Relaxed point defects in Ca2Ta2O7 (Fd-3m)

Each is one defect in a periodic cell, named by the atoms that it adds and removes. Nearby atoms may have rearranged, and its site needn't be the most stable one. Unless it was free, the lattice is the bulk crystal's, which may come from another functional.

Ta in place of one O atom (Ca16O55Ta17, charge -3), loosely relaxed in r2SCAN:
88
Lattice="0 10.4317 0 -10.4317 0 0 0 0 10.4317" pbc="T T T"
Ta -5.079 0.342 0.05
Ta -2.819 2.543 0.066
Ta -7.762 7.947 0.086
O -1.239 3.897 0.605
O -6.534 9.245 0.898
O -9.113 4.495 1.244
O -3.915 9.456 1.25
O -9.137 1.347 1.26
O -1.733 1.34 1.269
O -7.073 6.534 1.32
O -3.903 6.455 1.266
O -0.733 6.496 1.318
O -9.132 8.552 1.376
O -3.545 3.538 1.578
O -6.516 3.88 1.808
O -1.305 9.115 1.921
Ta -5.081 2.554 2.268
Ta -2.686 0.127 2.481
Ca -0.066 2.676 2.484
Ta -5.276 0.029 2.578
Ta -7.819 5.174 2.551
Ca -2.532 5.287 2.627
Ca -5.25 7.517 2.614
Ta -0.072 7.824 2.602
Ca -8.199 10.377 2.662
O -9.157 6.451 3.269
O -3.916 1.356 3.585
O -6.537 1.71 3.792
O -8.497 3.844 3.837
O -6.475 9.189 3.849
O -1.306 0.687 3.926
O -4.59 3.915 3.923
O -1.286 3.912 3.917
O -6.573 5.936 3.919
O -1.34 7.101 3.934
O -3.376 9.145 3.892
O -9.716 9.043 3.996
O -9.134 1.231 4.488
O -3.957 6.524 4.479
Ta -7.763 2.521 5.091
Ta -0.073 0.004 5.215
Ca -2.693 2.616 5.159
Ta -5.241 5.148 5.183
Ca -10.397 5.162 5.208
Ca -7.822 7.806 5.233
Ta -2.692 7.866 5.172
Ca -5.248 10.423 5.52
O -6.56 3.872 5.901
O -1.341 9.103 5.937
O -9.138 3.227 6.41
O -7.073 1.286 6.503
O -0.731 1.288 6.544
O -3.948 4.485 6.538
O -9.151 6.539 6.499
O -5.96 6.511 6.527
O -2.009 6.521 6.515
O -3.958 8.557 6.513
O -3.901 1.339 6.584
O -9.157 9.768 6.588
O -1.31 3.95 7.081
O -6.573 9.119 7.102
Ta -0.021 2.644 7.824
Ca -5.215 2.671 7.815
Ca -7.814 5.243 7.781
Ta -2.634 5.22 7.818
Ca -2.532 10.408 7.751
Ta -7.819 0.056 7.863
Ca -10.391 7.829 7.881
Ta -5.242 7.854 7.889
O -9.112 1.363 8.544
O -3.948 6.5 8.553
O -9.663 4.036 9.003
O -1.238 2.003 9.144
O -3.374 3.89 9.148
O -6.541 3.973 9.063
O -1.31 5.957 9.088
O -4.588 9.117 9.12
O -1.284 9.121 9.128
O -6.514 0.8 9.156
O -6.558 7.137 9.167
O -8.495 9.202 9.195
O -3.542 1.031 9.499
O -9.14 6.631 9.813
Ca -0.067 0.124 10.365
Ca -7.79 2.645 10.394
Ca -5.218 5.223 10.366
Ta -0.02 5.216 10.394
Ca -2.693 7.879 10.422

Ta in place of one O atom (Ca16O55Ta17, charge +2, atomic moments summing to 0.7 μB), loosely relaxed in r2SCAN:
88
Lattice="0 10.4317 0 -10.4317 0 0 0 0 10.4317" pbc="T T T"
Ta -2.609 2.749 0.001
Ta -7.704 7.875 0.106
O -1.324 4.001 0.702
O -6.304 9.075 0.852
O -3.718 9.787 1.13
O -9.197 1.363 1.275
O -1.863 1.39 1.294
O -3.955 3.314 1.301
O -9.181 4.512 1.299
O -7.071 6.426 1.316
O -3.876 6.46 1.25
O -0.697 6.56 1.302
O -8.99 8.499 1.441
O -6.645 3.727 1.817
O -1.111 9.179 1.87
Ta -5.226 10.308 2.429
Ta -2.365 0.02 2.53
Ta -5.274 2.589 2.579
Ca -0.033 2.709 2.568
Ta -7.848 5.108 2.585
Ca -2.558 5.214 2.584
Ca -5.256 7.366 2.624
Ca -8.279 0.022 2.688
Ta -10.384 7.752 2.659
O -3.896 1.196 3.29
O -9.105 6.456 3.342
O -3.366 9.089 3.717
O -6.411 9.339 3.695
O -1.227 0.741 3.91
O -8.557 3.845 3.909
O -1.318 3.926 3.922
O -6.523 5.823 3.887
O -1.326 7.134 3.891
O -6.493 1.912 4
O -4.491 3.797 3.983
O -9.711 9.062 4.02
O -3.946 6.475 4.468
O -9.111 1.237 4.578
Ta -2.709 7.862 5.12
Ca -2.614 2.622 5.217
Ta -5.209 5.114 5.215
Ca -0.012 5.195 5.227
Ta -7.843 2.582 5.254
Ca -7.864 7.758 5.252
Ta -0.034 10.409 5.294
Ca -5.308 0.051 5.561
O -1.408 9.159 5.88
O -6.545 3.904 5.969
O -4.015 8.55 6.408
O -0.738 1.306 6.545
O -9.15 3.329 6.532
O -3.92 4.507 6.543
O -9.143 6.539 6.512
O -5.955 6.519 6.472
O -1.957 6.572 6.464
O -7.136 1.294 6.585
O -3.913 1.346 6.563
O -9.199 9.7 6.629
O -1.313 3.948 7.088
O -6.572 9.145 7.135
Ca -2.555 0.036 7.804
Ca -5.2 2.718 7.827
Ta -0.042 2.651 7.826
Ca -7.834 5.223 7.809
Ta -2.588 5.287 7.775
Ta -5.255 7.78 7.78
Ca -0.026 7.824 7.827
Ta -7.893 0.008 7.887
O -9.187 1.318 8.544
O -3.928 6.529 8.488
O -1.333 1.952 9.135
O -6.552 3.94 9.117
O -9.743 3.959 9.115
O -3.31 4.001 9.133
O -1.275 5.99 9.08
O -6.505 7.149 9.139
O -4.437 9.083 9.055
O -1.295 9.148 9.106
O -6.617 0.821 9.224
O -8.462 9.182 9.267
O -3.928 1.423 9.639
O -9.072 6.581 9.793
Ta -5.137 0.074 10.161
Ca -5.199 5.217 10.341
Ca -0.02 0.063 10.352
Ca -7.953 2.683 10.352
Ta -10.403 5.316 10.387
Ca -2.623 7.843 10.389

Ta in place of one O atom (Ca16O55Ta17, charge +4, atomic moments summing to 0.8 μB), loosely relaxed in r2SCAN:
88
Lattice="0 10.4317 0 -10.4317 0 0 0 0 10.4317" pbc="T T T"
Ta -7.755 7.835 0.098
O -1.332 4.021 0.71
O -6.288 9.163 0.928
O -3.692 9.79 1.119
O -3.846 6.424 1.225
O -9.175 1.364 1.287
O -1.851 1.413 1.293
O -3.974 3.251 1.297
O -9.175 4.507 1.283
O -7.068 6.421 1.326
O -0.676 6.579 1.296
O -8.962 8.512 1.47
O -6.635 3.68 1.844
O -1.094 9.197 1.858
Ta -2.29 0.052 2.515
Ta -5.206 10.059 2.459
Ta -5.245 2.617 2.634
Ca -0.019 2.727 2.567
Ta -7.866 5.092 2.591
Ca -2.494 5.234 2.578
Ca -5.24 7.19 2.628
Ca -8.275 0.047 2.715
Ta -10.361 7.757 2.668
O -3.99 1.103 3.216
O -9.11 6.443 3.35
O -3.472 9.124 3.63
O -6.4 9.282 3.709
O -1.263 0.764 3.931
O -8.565 3.831 3.903
O -1.309 3.931 3.929
O -6.521 5.746 3.888
O -1.363 7.178 3.854
O -6.527 1.878 3.965
O -4.497 3.771 3.976
O -9.729 9.074 4.028
O -3.962 6.458 4.469
O -9.135 1.234 4.585
Ta -2.735 7.87 5.095
Ta -7.851 2.567 5.243
Ca -0.004 5.188 5.239
Ca -2.576 2.651 5.273
Ta -5.229 5.121 5.266
Ca -7.88 7.785 5.272
Ta -0.037 10.408 5.326
Ca -5.322 0.08 5.579
O -1.452 9.182 5.843
O -6.535 3.87 5.96
O -2.001 6.601 6.434
O -4.054 8.557 6.373
O -9.146 3.332 6.524
O -3.914 4.502 6.543
O -5.98 6.503 6.487
O -9.145 6.554 6.509
O -7.146 1.288 6.589
O -0.742 1.318 6.557
O -3.915 1.355 6.565
O -9.219 9.702 6.656
O -1.305 3.97 7.082
O -6.586 9.145 7.151
Ca -2.536 0.057 7.799
Ca -5.2 2.728 7.827
Ta -0.027 2.666 7.821
Ca -7.873 5.201 7.801
Ta -2.576 5.308 7.765
Ta -5.255 7.791 7.762
Ca -0.046 7.824 7.821
Ta -7.892 0.017 7.903
O -9.177 1.337 8.549
O -3.922 6.556 8.471
O -4.433 9.132 9.025
O -1.324 1.973 9.138
O -9.737 3.982 9.107
O -6.56 3.953 9.101
O -3.308 4.025 9.13
O -1.265 6.004 9.068
O -1.286 9.163 9.102
O -6.594 0.812 9.244
O -6.462 7.207 9.187
O -8.44 9.198 9.299
O -3.915 1.429 9.642
O -9.066 6.592 9.808
Ta -5.097 0.07 10.147
Ca -10.431 0.084 10.336
Ca -7.955 2.702 10.347
Ca -5.186 5.232 10.287
Ta -2.603 2.762 10.405
Ta -10.422 5.306 10.395
Ca -2.585 7.841 10.387

Ta in place of one O atom (Ca16O55Ta17, charge +6, atomic moments summing to 0.6 μB), loosely relaxed in r2SCAN:
88
Lattice="0 10.4317 0 -10.4317 0 0 0 0 10.4317" pbc="T T T"
Ta -7.944 7.746 0.026
O -1.325 3.95 0.705
O -9.171 1.37 1.238
O -1.831 1.363 1.243
O -3.93 3.305 1.239
O -9.135 4.536 1.247
O -6.372 9.668 1.192
O -3.857 6.439 1.251
O -0.682 6.532 1.28
O -3.881 9.849 1.311
O -7.121 6.551 1.372
O -9.078 8.514 1.405
O -6.535 3.848 1.812
O -1.229 9.129 1.86
Ta -2.313 0.086 2.523
Ca -10.413 2.702 2.564
Ta -5.139 2.837 2.609
Ta -7.875 5.162 2.596
Ca -2.5 5.224 2.583
Ca -5.243 7.268 2.631
Ca -8.294 10.422 2.613
Ta -10.431 7.749 2.656
Ta -5.269 10.283 2.765
O -3.877 1.303 3.195
O -6.371 1.427 3.39
O -9.187 6.411 3.352
O -8.436 3.741 3.811
O -3.565 9.274 3.771
O -1.226 0.746 3.91
O -4.416 3.948 3.908
O -1.279 3.919 3.909
O -6.562 5.822 3.929
O -1.428 7.183 3.852
O -6.302 9.177 3.866
O -9.736 9.043 3.993
O -9.077 1.197 4.52
O -4.021 6.548 4.513
Ta -2.742 7.897 5.142
Ca -2.549 2.625 5.24
Ca -0.093 5.26 5.232
Ta -7.938 2.573 5.284
Ta -5.251 5.202 5.292
Ca -7.889 7.771 5.269
Ta -10.428 10.379 5.289
O -6.435 3.728 5.755
Ca -5.241 10.406 5.776
O -1.426 9.184 5.855
O -2.002 6.598 6.439
O -7.118 1.233 6.488
O -0.682 1.323 6.505
O -9.112 3.339 6.486
O -3.926 4.521 6.524
O -9.163 6.537 6.496
O -4.018 8.526 6.495
O -3.855 1.357 6.605
O -6.028 6.448 6.592
O -9.183 9.684 6.625
O -1.285 3.962 7.068
O -6.56 9.108 7.217
Ca -2.498 0.022 7.815
Ta -0.059 2.626 7.828
Ca -5.187 2.724 7.816
Ca -7.934 5.205 7.823
Ta -2.58 5.28 7.757
Ta -5.25 7.746 7.838
Ca -0.092 7.803 7.776
Ta -7.873 0.01 7.877
O -9.135 1.356 8.504
O -3.924 6.514 8.519
O -1.325 1.901 9.087
O -3.288 3.95 9.087
O -9.741 3.953 9.083
O -6.554 3.974 9.065
O -1.286 5.97 9.075
O -4.418 9.13 9.095
O -1.276 9.129 9.118
O -6.535 0.793 9.193
O -6.432 7.285 9.314
O -8.436 9.225 9.296
O -3.931 1.367 9.736
O -9.115 6.547 9.687
Ta -5.141 10.43 10.206
Ca -10.412 0.044 10.336
Ca -7.944 2.715 10.323
Ca -5.187 5.223 10.316
Ta -2.608 2.683 10.354
Ta -0.06 5.206 10.41
Ca -2.547 7.797 10.41

Ta in place of one O atom (Ca16O55Ta17, charge -2, atomic moments summing to 0.7 μB), loosely relaxed in r2SCAN:
88
Lattice="0 10.4317 0 -10.4317 0 0 0 0 10.4317" pbc="T T T"
Ta -5.11 0.26 0.006
Ta -2.77 2.546 0.061
Ta -7.767 7.914 0.082
O -1.259 3.89 0.626
O -6.507 9.202 0.861
O -3.894 9.495 1.232
O -9.143 1.342 1.265
O -1.743 1.341 1.268
O -9.132 4.491 1.271
O -7.079 6.513 1.325
O -3.898 6.494 1.272
O -0.732 6.496 1.315
O -3.704 3.618 1.405
O -9.122 8.538 1.375
O -6.55 3.856 1.823
O -1.291 9.122 1.91
Ta -5.11 2.593 2.346
Ta -2.656 0.107 2.5
Ca -0.044 2.67 2.511
Ta -5.265 0.054 2.556
Ta -7.837 5.174 2.574
Ca -2.556 5.265 2.604
Ca -5.259 7.517 2.616
Ta -0.07 7.818 2.607
Ca -8.208 10.38 2.659
O -9.155 6.46 3.283
O -3.893 1.375 3.546
O -6.509 1.747 3.838
O -6.457 9.227 3.811
O -1.291 0.697 3.919
O -8.505 3.848 3.867
O -4.552 3.923 3.916
O -1.294 3.916 3.903
O -6.568 5.929 3.921
O -1.337 7.098 3.928
O -3.332 9.148 3.89
O -9.719 9.049 3.99
O -9.124 1.233 4.5
O -3.959 6.531 4.483
Ta -7.769 2.525 5.125
Ta -0.07 -0.001 5.221
Ca -2.664 2.619 5.17
Ca -10.419 5.18 5.218
Ta -5.232 5.155 5.193
Ca -7.829 7.803 5.236
Ta -2.684 7.857 5.18
Ca -5.259 10.422 5.521
O -6.543 3.874 5.906
O -1.338 9.109 5.94
O -9.127 3.233 6.448
O -7.08 1.281 6.524
O -3.898 1.335 6.544
O -0.731 1.291 6.543
O -3.934 4.491 6.533
O -9.136 6.533 6.506
O -5.943 6.51 6.527
O -1.979 6.523 6.514
O -3.959 8.554 6.506
O -9.156 9.755 6.579
O -1.3 3.944 7.088
O -6.569 9.116 7.109
Ca -2.557 0.001 7.773
Ta -0.019 2.637 7.825
Ca -5.188 2.659 7.811
Ca -7.809 5.23 7.803
Ta -2.624 5.219 7.819
Ta -7.837 0.033 7.864
Ca -10.417 7.821 7.861
Ta -5.233 7.845 7.882
O -9.132 1.336 8.547
O -3.934 6.504 8.547
O -9.665 3.998 9.041
O -6.513 3.945 9.094
O -3.349 3.9 9.138
O -1.3 5.951 9.095
O -4.551 9.121 9.112
O -1.293 9.136 9.124
O -6.551 0.785 9.18
O -1.258 1.982 9.15
O -6.543 7.132 9.164
O -8.505 9.172 9.191
O -3.701 1.202 9.42
O -9.127 6.592 9.807
Ca -0.045 0.097 10.369
Ca -7.84 2.652 10.386
Ca -5.189 5.228 10.379
Ta -0.019 5.214 10.402
Ca -2.665 7.87 10.419

Ta in place of one Ca atom (Ca15O56Ta17, charge +3), loosely relaxed in r2SCAN:
88
Lattice="0 10.4317 0 -10.4317 0 0 0 0 10.4317" pbc="T T T"
Ta -2.577 2.58 0.05
Ca -5.17 5.213 0.031
Ta 0 5.246 -0.001
Ta -7.844 7.844 0.044
Ca -2.589 7.876 0.164
O -1.255 3.887 0.687
O -6.548 9.179 0.682
O -9.473 0.958 0.993
O -5.94 1.349 1.239
O -9.075 4.5 1.232
O -3.883 3.298 1.286
O -3.889 6.541 1.321
O -0.706 6.506 1.323
O -7.13 6.555 1.287
O -3.926 9.726 1.323
O -1.925 1.318 1.389
O -9.116 8.513 1.376
O -6.504 3.928 1.881
O -1.388 9.05 1.995
Ca -0.122 2.539 2.64
Ta -5.206 2.609 2.592
Ta -7.831 5.23 2.594
Ca -2.605 5.231 2.641
Ca -5.217 7.808 2.641
Ta -0.012 7.83 2.636
Ca -7.863 10.326 2.612
Ta -2.622 10.415 2.651
O -3.952 1.291 3.329
O -9.141 6.486 3.326
O -6.553 1.872 3.849
O -8.559 3.886 3.851
O -4.517 3.902 3.901
O -1.306 3.868 3.895
O -6.524 5.917 3.896
O -6.564 9.13 3.887
O -1.326 0.693 3.963
O -1.301 7.076 3.963
O -9.739 9.106 3.961
O -3.354 9.13 3.97
O -9.155 1.285 4.476
O -3.919 6.511 4.528
Ta -7.827 2.604 5.111
Ca 0 5.241 5.14
Ca -5.189 10.417 5.149
Ca -2.657 2.61 5.203
Ta -5.232 5.205 5.215
Ca -7.842 7.8 5.197
Ta -2.615 7.804 5.221
Ta -0.019 10.415 5.268
O -6.545 3.892 5.879
O -1.314 9.115 5.992
O -7.133 1.311 6.481
O -3.92 1.272 6.525
O -9.125 3.308 6.476
O -3.931 4.496 6.533
O -9.157 6.515 6.523
O -5.926 6.498 6.539
O -0.694 1.285 6.592
O -1.92 6.522 6.569
O -3.9 8.511 6.572
O -9.126 9.723 6.57
O -1.339 3.901 7.103
O -6.51 9.104 7.09
Ta -7.693 -0.001 7.722
Ta -10.42 2.742 7.725
Ca -5.187 2.629 7.81
Ta -2.652 5.225 7.847
Ca -7.781 5.254 7.796
Ca -0.02 7.717 7.791
Ta -5.195 7.788 7.846
Ca -2.697 10.414 7.779
O -9.115 1.311 8.54
O -3.979 6.451 8.593
O -6.469 0.717 9.073
O -3.229 3.836 9.114
O -9.705 3.948 9.087
O -6.494 3.937 9.13
O -1.317 5.948 9.128
O -6.606 7.219 9.095
O -4.47 9.103 9.143
O -1.044 1.75 9.275
O -8.68 9.386 9.265
O -1.033 9.401 9.427
O -3.816 1.253 9.709
O -9.18 6.617 9.708
Ta -10.172 0.255 9.864
Ta -5.192 0.007 10.429
Ca -7.731 2.739 10.427
